Relaxed structures: P4/mbm V3B2(100) on P42/mnm GeO2(110)

2 cells of V3B2(100) on 2 of GeO2(110), with [010] along [001]; the film is strained by +3.6% and +0.9% in the plane and −0.6% along its normal. The learned potential PET-MAD placed the film on the substrate, for up to three pairs of terminations. DFT then relaxed up to 6 Å on each side of the interface, with the rest of the substrate held and the rest of the film rigid, and the same atoms of each slab alone.

The interface (16 B, 24 Ge, 48 O and 24 V atoms), relaxed in r2SCAN+rVV10:
112
Lattice="5.7505 0 0 0 6.2219 0 0 0 43.2" pbc="T T F"
O 2.872 0.003 7.011
O 5.748 0.003 7.011
O 1.437 1.957 8.109
O 4.312 1.957 8.109
O 1.436 4.259 8.1
O 4.311 4.259 8.1
Ge 1.435 6.22 8.085
Ge 4.31 6.22 8.085
Ge 2.874 3.109 8.395
Ge 5.749 3.109 8.395
O 0 6.217 9.451
O 2.876 6.217 9.451
O 2.875 3.111 10.192
O 5.75 3.111 10.192
Ge 0 6.221 11.323
Ge 2.875 6.221 11.323
O 1.437 1.223 11.376
O 4.312 1.223 11.376
Ge 1.437 3.11 11.432
Ge 4.313 3.11 11.432
O 1.438 4.997 11.381
O 4.313 4.997 11.381
O 0 3.111 12.588
O 2.875 3.111 12.588
O 0 0 13.279
O 2.875 0 13.279
Ge 1.438 0 14.489
Ge 4.313 0 14.489
O 1.438 1.901 14.489
O 4.313 1.901 14.489
Ge 0 3.111 14.489
Ge 2.875 3.111 14.489
O 1.438 4.321 14.489
O 4.313 4.321 14.489
O 0 0 15.699
O 2.875 0 15.699
O 0 3.111 16.39
O 2.875 3.111 16.39
Ge 0 0 17.6
Ge 2.875 0 17.6
O 1.438 1.21 17.6
O 4.313 1.21 17.6
Ge 1.438 3.111 17.6
Ge 4.313 3.111 17.6
O 1.438 5.012 17.6
O 4.313 5.012 17.6
O 0 3.111 18.81
O 2.875 3.111 18.81
O 0 0 19.501
O 2.875 0 19.501
Ge 1.431 0 20.747
O 1.434 1.909 20.709
O 4.302 1.904 20.694
Ge 2.872 3.111 20.651
Ge 5.739 3.111 20.656
O 1.434 4.312 20.709
O 4.302 4.318 20.694
Ge 4.325 0 20.765
O 0.023 0 21.963
O 2.865 0 21.983
O 5.717 3.111 22.533
O 2.877 3.111 22.554
Ge 1.411 3.111 23.596
Ge 4.295 3.111 23.739
O 4.343 1.264 23.78
O 4.343 4.958 23.78
O 1.434 1.277 23.912
O 1.434 4.945 23.912
Ge 2.941 0 23.969
Ge 5.719 0 24.132
O 0.015 3.111 24.946
O 2.831 3.111 25.045
V 1.791 1.519 26.086
V 1.792 4.703 26.086
B 0.116 0 26.301
B 0.012 3.111 26.393
V 3.542 0 26.831
V 3.528 3.111 26.982
B 1.349 0 27.584
B 1.328 3.111 27.576
V 5.405 1.537 27.938
V 5.404 4.685 27.938
V 2.544 1.558 28.774
V 2.544 4.664 28.774
B 4.18 0 29.109
B 4.187 3.111 29.142
V 0.674 0 29.762
V 0.676 3.111 29.759
B 2.914 0 30.385
B 2.906 3.111 30.39
V 4.567 1.555 30.765
V 4.567 4.667 30.765
V 1.692 1.556 31.586
V 1.692 4.666 31.586
B 0.044 0.001 31.962
B 0.044 3.112 31.962
V 3.56 -0.001 32.566
V 3.56 3.11 32.566
B 1.319 0.001 33.241
B 1.319 3.112 33.241
V 5.441 1.556 33.6
V 5.441 4.667 33.6
V 2.544 1.557 34.379
V 2.544 4.668 34.379
B 4.271 0.001 34.733
B 4.271 3.111 34.733
V 0.714 3.106 35.519
V 0.714 6.217 35.519
B 3.005 0 35.896
B 3.005 3.111 35.896
V 4.436 1.554 36.244
V 4.436 4.665 36.244

The strained slab of P4/mbm V3B2(100) alone (16 B and 24 V atoms), relaxed in r2SCAN+rVV10:
40
Lattice="5.7505 0 0 0 6.2219 0 0 0 24" pbc="T T F"
V 1.43 1.557 6.925
V 1.43 4.668 6.925
B 5.743 0.002 7.273
B 5.743 3.112 7.273
V 3.418 0.001 7.66
V 3.419 3.112 7.66
B 1.244 0.002 8.462
B 1.245 3.112 8.462
V 5.231 1.557 8.78
V 5.231 4.668 8.78
V 2.393 1.557 9.585
V 2.393 4.668 9.585
B 4.01 0.002 9.937
B 4.01 3.112 9.937
V 0.507 0.002 10.596
V 0.507 3.112 10.596
B 2.746 0.002 11.207
B 2.746 3.112 11.207
V 4.404 1.557 11.587
V 4.404 4.668 11.587
V 1.524 1.557 12.409
V 1.524 4.668 12.409
B 5.626 0.002 12.785
B 5.626 3.113 12.785
V 3.391 0.001 13.389
V 3.391 3.112 13.389
B 1.151 0.003 14.064
B 1.151 3.114 14.064
V 5.272 1.557 14.423
V 5.272 4.668 14.423
V 2.375 1.558 15.202
V 2.375 4.669 15.202
B 4.103 0.002 15.555
B 4.103 3.113 15.555
V 0.545 3.107 16.342
V 0.545 6.218 16.342
B 2.837 0.001 16.719
B 2.837 3.112 16.719
V 4.268 1.556 17.066
V 4.268 4.667 17.066

The interface (16 B, 24 Ge, 48 O and 24 V atoms), relaxed in r2SCAN+rVV10:
112
Lattice="5.7505 0 0 0 6.2219 0 0 0 43.2" pbc="T T F"
O 2.872 0.003 6.73
O 5.748 0.003 6.73
O 1.437 1.957 7.828
O 4.312 1.957 7.828
O 1.436 4.259 7.819
O 4.311 4.259 7.819
Ge 1.435 6.22 7.804
Ge 4.31 6.22 7.804
Ge 2.874 3.109 8.114
Ge 5.749 3.109 8.114
O 0 6.217 9.17
O 2.876 6.217 9.17
O 2.875 3.111 9.912
O 5.75 3.111 9.912
Ge 0 6.221 11.042
Ge 2.875 6.221 11.042
O 1.437 1.223 11.095
O 4.312 1.223 11.095
O 1.438 4.997 11.1
O 4.313 4.997 11.1
Ge 1.437 3.11 11.151
Ge 4.313 3.11 11.151
O 0 3.111 12.307
O 2.875 3.111 12.307
O 0 0 12.998
O 2.875 0 12.998
Ge 1.438 0 14.208
Ge 4.313 0 14.208
O 1.438 1.901 14.208
O 4.313 1.901 14.208
Ge 0 3.111 14.208
Ge 2.875 3.111 14.208
O 1.438 4.321 14.208
O 4.313 4.321 14.208
O 0 0 15.419
O 2.875 0 15.419
O 0 3.111 16.109
O 2.875 3.111 16.109
Ge 0 0 17.319
Ge 2.875 0 17.319
O 1.438 1.21 17.319
O 4.313 1.21 17.319
Ge 1.438 3.111 17.319
Ge 4.313 3.111 17.319
O 1.438 5.012 17.319
O 4.313 5.012 17.319
O 0 3.111 18.529
O 2.875 3.111 18.529
O 0 0 19.22
O 2.875 0 19.22
Ge 4.364 0.001 20.436
Ge 0.002 3.111 20.439
Ge 2.87 3.112 20.421
Ge 1.384 0 20.455
O 1.445 1.911 20.456
O 4.304 1.917 20.468
O 1.444 4.312 20.456
O 4.305 4.307 20.468
O 2.896 0.001 21.64
O 5.739 6.221 21.623
O 0.018 3.111 22.398
O 2.853 3.11 22.403
Ge 2.933 0 23.396
Ge 4.334 3.111 23.53
Ge 1.426 3.111 23.671
O 1.514 1.185 23.801
O 1.515 5.036 23.802
O 4.193 1.224 23.962
O 4.193 4.998 23.963
Ge 0.346 0 24.77
O 2.95 3.111 24.875
O 5.728 3.111 24.852
V 3.642 1.676 26.045
V 3.643 4.546 26.046
B 1.607 1.502 26.909
B 1.607 4.719 26.909
V 5.617 3.111 27.014
V 5.64 0 27.168
V 2.793 0 27.903
V 2.742 3.111 27.926
B 4.412 1.573 28.223
B 4.412 4.648 28.224
V 0.858 1.552 28.916
V 0.858 4.67 28.916
B 3.129 1.551 29.544
B 3.129 4.67 29.544
V 4.78 0 29.922
V 4.777 3.111 29.913
V 1.92 0 30.72
V 1.909 3.111 30.723
B 0.256 1.558 31.102
B 0.256 4.664 31.102
V 3.779 1.554 31.734
V 3.779 4.665 31.734
B 1.545 1.556 32.344
B 1.545 4.667 32.344
V 5.62 0.001 32.731
V 5.62 3.112 32.731
V 2.776 0 33.523
V 2.776 3.111 33.523
B 4.417 1.556 33.971
B 4.417 4.667 33.971
V 0.902 1.554 34.494
V 0.902 4.665 34.494
B 3.088 1.553 35.196
B 3.088 4.664 35.196
V 4.765 0 35.594
V 4.765 3.111 35.594
V 1.774 3.11 36.285
V 1.774 6.221 36.285
B 0.315 1.554 36.497
B 0.315 4.665 36.497

The strained slab of P4/mbm V3B2(100) alone (16 B and 24 V atoms), relaxed in r2SCAN+rVV10:
40
Lattice="5.7505 0 0 0 6.2219 0 0 0 24" pbc="T T F"
V 3.69 1.553 6.837
V 3.69 4.664 6.837
B 1.592 1.554 7.502
B 1.592 4.665 7.502
V 5.698 3.109 7.794
V 5.698 6.22 7.794
V 2.825 3.109 8.535
V 2.825 6.22 8.535
B 4.455 1.554 8.924
B 4.455 4.665 8.924
V 0.902 1.554 9.572
V 0.902 4.665 9.572
B 3.167 1.554 10.211
B 3.167 4.665 10.211
V 4.811 3.109 10.59
V 4.811 6.22 10.59
V 1.95 3.109 11.377
V 1.95 6.22 11.377
B 0.293 1.554 11.762
B 0.293 4.665 11.762
V 3.813 1.553 12.398
V 3.813 4.664 12.398
B 1.579 1.555 13.008
B 1.579 4.666 13.008
V 5.654 3.11 13.395
V 5.654 6.221 13.395
V 2.811 3.11 14.187
V 2.811 6.221 14.187
B 4.451 1.555 14.635
B 4.451 4.665 14.635
V 0.937 1.552 15.158
V 0.937 4.663 15.158
B 3.122 1.552 15.86
B 3.122 4.663 15.86
V 4.799 3.11 16.258
V 4.799 6.221 16.258
V 1.808 3.109 16.948
V 1.808 6.22 16.948
B 0.349 1.553 17.161
B 0.349 4.664 17.161

The interface (16 B, 24 Ge, 48 O and 24 V atoms), relaxed in r2SCAN+rVV10:
112
Lattice="5.7505 0 0 0 6.2219 0 0 0 43.2" pbc="T T F"
O 2.872 0.003 6.867
O 5.748 0.003 6.867
Ge 1.435 6.22 7.942
Ge 4.31 6.22 7.942
O 1.437 1.957 7.966
O 4.312 1.957 7.966
O 1.436 4.259 7.956
O 4.311 4.259 7.956
Ge 2.874 3.109 8.252
Ge 5.749 3.109 8.252
O 0 6.217 9.307
O 2.876 6.217 9.307
O 2.875 3.111 10.049
O 5.75 3.111 10.049
O 1.437 1.223 11.233
O 4.312 1.223 11.233
O 1.438 4.997 11.238
O 4.313 4.997 11.238
Ge 0 6.221 11.18
Ge 2.875 6.221 11.18
Ge 1.437 3.11 11.288
Ge 4.313 3.11 11.288
O 0 3.111 12.445
O 2.875 3.111 12.445
O 0 0 13.136
O 2.875 0 13.136
Ge 1.438 0 14.346
Ge 4.313 0 14.346
O 1.438 1.901 14.346
O 4.313 1.901 14.346
Ge 0 3.111 14.346
Ge 2.875 3.111 14.346
O 1.438 4.321 14.346
O 4.313 4.321 14.346
O 0 0 15.556
O 2.875 0 15.556
O 0 3.111 16.247
O 2.875 3.111 16.247
Ge 0 0 17.457
Ge 2.875 0 17.457
O 1.438 1.21 17.457
O 4.313 1.21 17.457
Ge 1.438 3.111 17.457
Ge 4.313 3.111 17.457
O 1.438 5.012 17.457
O 4.313 5.012 17.457
O 0 3.111 18.667
O 2.875 3.111 18.667
O 0 0 19.358
O 2.875 0 19.358
O 1.439 1.899 20.542
Ge 0.007 3.112 20.521
Ge 2.869 3.112 20.505
O 1.439 4.322 20.529
O 4.312 1.907 20.572
O 4.312 4.315 20.559
Ge 1.429 6.221 20.606
Ge 4.317 6.221 20.605
O 2.87 6.216 21.834
O 5.746 6.216 21.83
O 0.045 3.131 22.396
O 2.848 3.131 22.378
Ge 4.312 3.119 23.452
Ge 1.478 3.124 23.603
O 1.416 1.259 23.716
O 4.31 1.283 23.68
O 4.311 4.951 23.737
Ge 2.853 0.018 23.815
O 1.414 4.985 23.759
Ge 5.738 0.017 23.917
O 2.952 3.114 24.824
O 5.735 3.099 24.766
B 5.289 0.039 26.009
V 3.597 1.542 26.145
B 5.337 3.157 26.08
V 3.604 4.757 26.13
V 0.804 1.558 27.094
V 0.804 4.751 27.093
B 2.487 0.042 27.372
B 2.438 3.156 27.436
V 4.684 0.039 28.047
V 4.657 3.153 27.995
B 1.184 0.043 28.647
B 1.149 3.155 28.654
V 2.826 1.599 29.047
V 2.826 4.709 29.047
V 5.705 1.596 29.845
V 5.705 4.713 29.846
B 4.042 0.044 30.231
B 4.049 3.154 30.219
V 1.801 0.044 30.846
V 1.804 3.154 30.849
B 5.327 0.044 31.48
B 5.327 3.155 31.48
V 3.666 1.599 31.855
V 3.666 4.71 31.855
V 0.795 1.599 32.656
V 0.795 4.71 32.656
B 2.438 0.044 33.043
B 2.438 3.155 33.043
V 4.69 0.041 33.663
V 4.69 3.152 33.663
B 1.13 0.043 34.339
B 1.13 3.154 34.339
V 2.766 1.597 34.708
V 2.766 4.708 34.708
V 5.648 1.596 35.43
V 5.648 4.707 35.43
B 4.033 0.042 35.736
B 4.033 3.153 35.736
V 1.992 0.039 36.404
V 1.992 3.15 36.404

The strained slab of P4/mbm V3B2(100) alone (16 B and 24 V atoms), relaxed in r2SCAN+rVV10:
40
Lattice="5.7505 0 0 0 6.2219 0 0 0 24" pbc="T T F"
B 5.262 0.073 6.81
B 5.262 3.184 6.81
V 3.787 1.629 7.065
V 3.787 4.74 7.065
V 0.786 1.629 7.742
V 0.786 4.74 7.742
B 2.465 0.073 8.136
B 2.465 3.184 8.136
V 4.649 0.073 8.835
V 4.649 3.184 8.835
B 1.149 0.073 9.357
B 1.149 3.184 9.357
V 2.787 1.629 9.81
V 2.787 4.74 9.81
V 5.699 1.629 10.594
V 5.699 4.74 10.594
B 4.019 0.073 10.999
B 4.019 3.184 10.999
V 1.777 0.073 11.603
V 1.777 3.184 11.603
B 5.307 0.074 12.238
B 5.307 3.185 12.238
V 3.646 1.629 12.613
V 3.646 4.739 12.613
V 0.775 1.629 13.414
V 0.775 4.74 13.414
B 2.418 0.073 13.801
B 2.418 3.184 13.801
V 4.671 0.071 14.421
V 4.671 3.182 14.421
B 1.111 0.072 15.097
B 1.111 3.183 15.097
V 2.747 1.627 15.466
V 2.747 4.738 15.466
V 5.628 1.626 16.188
V 5.628 4.737 16.188
B 4.014 0.071 16.494
B 4.014 3.183 16.494
V 1.973 0.068 17.162
V 1.973 3.179 17.162
